Relaxed crystal structures

BeCN2 (I-42d), relaxed in HSE06:
{"group": "I-42d", "cell": {"a": 3.733, "c": 6.909}, "sites": [["Be", "4a", 0, 0, 0], ["C", "4b", 0, 0, 0.5], ["N", "8d", 0.2967, 0.25, 0.125]]}

BeCN2 (I-42d), relaxed in HSEsol:
{"group": "I-42d", "cell": {"a": 3.72, "c": 6.879}, "sites": [["Be", "4a", 0, 0, 0], ["C", "4b", 0, 0, 0.5], ["N", "8d", 0.297, 0.25, 0.125]]}

LiB6C (Amm2), relaxed in HSE06:
{"group": "Amm2", "cell": {"a": 4.419, "b": 8.863, "c": 6.16}, "sites": [["Li", "4e", 0.5, 0.2354, 0.27], ["B", "4d", 0, 0.1713, 0.1578], ["B", "4d", 0, 0.171, 0.8387], ["B", "4c", 0.2001, 0, 0.2382], ["B", "4c", 0.2007, 0, 0.7588], ["B", "8f", 0.3031, 0.1004, -0.0015], ["C", "2b", 0.5, 0, 0.3893], ["C", "2b", 0.5, 0, 0.6085]]}

B2CN2 (Pmn21), relaxed in HSE06:
{"group": "Pmn2_1", "cell": {"a": 2.535, "b": 12.708, "c": 3.592}, "sites": [["C", "2a", 0, 0.0489, 0], ["N", "2a", 0, 0.1492, 0.7722], ["B", "2a", 0, 0.2496, 0.0243], ["N", "2a", 0, 0.3496, 0.7731], ["B", "2a", 0, 0.4498, 0.0234], ["N", "2a", 0, 0.5499, 0.7734], ["B", "2a", 0, 0.65, 0.0231], ["N", "2a", 0, 0.7495, 0.7736], ["B", "2a", 0, 0.8507, 0.0156], ["C", "2a", 0, 0.9522, 0.7454]]}

BeCN2 (Pna21), relaxed in HSE06:
{"group": "Pna2_1", "cell": {"a": 4.37, "b": 5.262, "c": 4.213}, "sites": [["Be", "4a", 0.0858, 0.625, 0.989], ["C", "4a", 0.0678, 0.1252, -0.0097], ["N", "4a", 0.0583, 0.1026, 0.344], ["N", "4a", 0.1084, 0.6483, 0.3885]]}

Be2Si3CN4 (Cmc21), relaxed in HSE06:
{"group": "Cmc2_1", "cell": {"a": 2.91, "b": 25.103, "c": 4.748}, "sites": [["Si", "4a", 0, 0.0334, 0], ["Si", "4a", 0, 0.2305, -0.0142], ["Be", "4a", 0, 0.435, -0.0022], ["Be", "4a", 0, 0.631, -0.0007], ["Si", "4a", 0, 0.838, 0.0009], ["N", "4a", 0, 0.032, 0.3719], ["C", "4a", 0, 0.2313, 0.3707], ["N", "4a", 0, 0.4349, 0.3792], ["N", "4a", 0, 0.6305, 0.3786], ["N", "4a", 0, 0.8362, 0.3716]]}

Be5CN2 (I-4m2), relaxed in HSE06:
{"group": "I-4m2", "cell": {"a": 2.946, "c": 12.454}, "sites": [["C", "2a", 0, 0, 0], ["N", "4e", 0, 0, 0.3383], ["Be", "2c", 0, 0.5, 0.25], ["Be", "4f", 0, 0.5, 0.0789], ["Be", "4f", 0, 0.5, 0.9047]]}

Be7C2N2 (Fd-3m), relaxed in HSE06:
{"group": "Fd-3m", "origin": 2, "cell": {"a": 8.363}, "sites": [["N", "16c", 0, 0, 0], ["C", "16d", 0.5, 0.5, 0.5], ["Be", "48f", 0.3589, 0.125, 0.125], ["Be", "8b", 0.375, 0.375, 0.375]]}

Be2Si3CN4 (I-4m2), relaxed in HSE06:
{"group": "I-4m2", "cell": {"a": 2.914, "c": 20.314}, "sites": [["Si", "2a", 0, 0, 0], ["Si", "4e", 0, 0, 0.1951], ["Be", "4e", 0, 0, 0.4028], ["N", "4f", 0, 0.5, 0.0482], ["N", "4f", 0, 0.5, 0.8537], ["C", "2c", 0, 0.5, 0.25]]}

Be5CN2 (P63mc), relaxed in HSE06:
{"group": "P6_3mc", "cell": {"a": 2.921, "c": 14.655}, "sites": [["N", "2a", 0, 0, 0], ["Be", "2b", "1/3", "2/3", 0.0149], ["Be", "2a", 0, 0, 0.1143], ["C", "2b", "1/3", "2/3", 0.1651], ["Be", "2b", "1/3", "2/3", 0.6984], ["Be", "2b", "1/3", "2/3", 0.2883], ["N", "2b", "1/3", "2/3", 0.8308], ["Be", "2a", 0, 0, 0.3913]]}

Al4SiCN4 (Cmc21), relaxed in HSE06:
{"group": "Cmc2_1", "cell": {"a": 3.095, "b": 26.814, "c": 4.996}, "sites": [["Al", "4a", 0, 0.0337, 0.0062], ["Si", "4a", 0, 0.2332, -0.0117], ["Al", "4a", 0, 0.4334, 0.0057], ["Al", "4a", 0, 0.6341, 0.0072], ["Al", "4a", 0, 0.8324, 0], ["N", "4a", 0, 0.033, 0.3869], ["C", "4a", 0, 0.2366, 0.3601], ["N", "4a", 0, 0.4325, 0.3868], ["N", "4a", 0, 0.6329, 0.3864], ["N", "4a", 0, 0.8318, 0.3862]]}

Be2Si3CN4 (C2), relaxed in HSE06:
{"group": "C2", "cell": {"a": 8.248, "b": 8.236, "c": 10.459, "beta": 101.37}, "sites": [["Si", "2a", 0, 0.7348, 0], ["Si", "2a", 0, 0.25, 0], ["Si", "4c", 0.2563, -0.0076, 0], ["C", "4c", 0.1515, 0.1193, 0.105], ["C", "4c", 0.901, 0.8655, 0.105], ["N", "4c", 0.4018, 0.8692, 0.1009], ["N", "4c", 0.1487, 0.6157, 0.1008], ["Si", "4c", 0.0525, -0.0076, 0.2103], ["Si", "4c", 0.3031, 0.2424, 0.2123], ["Be", "4c", 0.3007, 0.7424, 0.2028], ["Be", "4c", 0.5515, -0.0075, 0.2051], ["N", "4c", 0.2036, 0.8678, 0.305], ["N", "4c", 0.9487, 0.1172, 0.3048], ["N", "4c", 0.4504, 0.1161, 0.3068], ["N", "4c", 0.2032, 0.3688, 0.3067], ["Si", "4c", 0.3523, -0.0101, 0.4025], ["Si", "4c", 0.8491, -0.005, 0.4032], ["Be", "4c", 0.0993, 0.2436, 0.4021], ["Be", "4c", 0.102, 0.7414, 0.4036], ["N", "4c", 0.2513, 0.1147, 0.4993], ["N", "2b", 0, 0.8724, 0.5], ["N", "2b", 0, 0.368, 0.5]]}

Be2Si3CN4 (P-4m2), relaxed in HSE06:
{"group": "P-4m2", "cell": {"a": 2.915, "c": 20.298}, "sites": [["Si", "1a", 0, 0, 0], ["C", "2g", 0, 0.5, 0.0554], ["Si", "2f", 0.5, 0.5, 0.1103], ["N", "2g", 0, 0.5, 0.8409], ["Be", "2e", 0, 0, 0.2082], ["N", "2g", 0, 0.5, 0.2572], ["Si", "2f", 0.5, 0.5, 0.3054], ["N", "2g", 0, 0.5, 0.6463], ["Be", "2e", 0, 0, 0.4027], ["N", "2g", 0, 0.5, 0.4518], ["Si", "1c", 0.5, 0.5, 0.5]]}
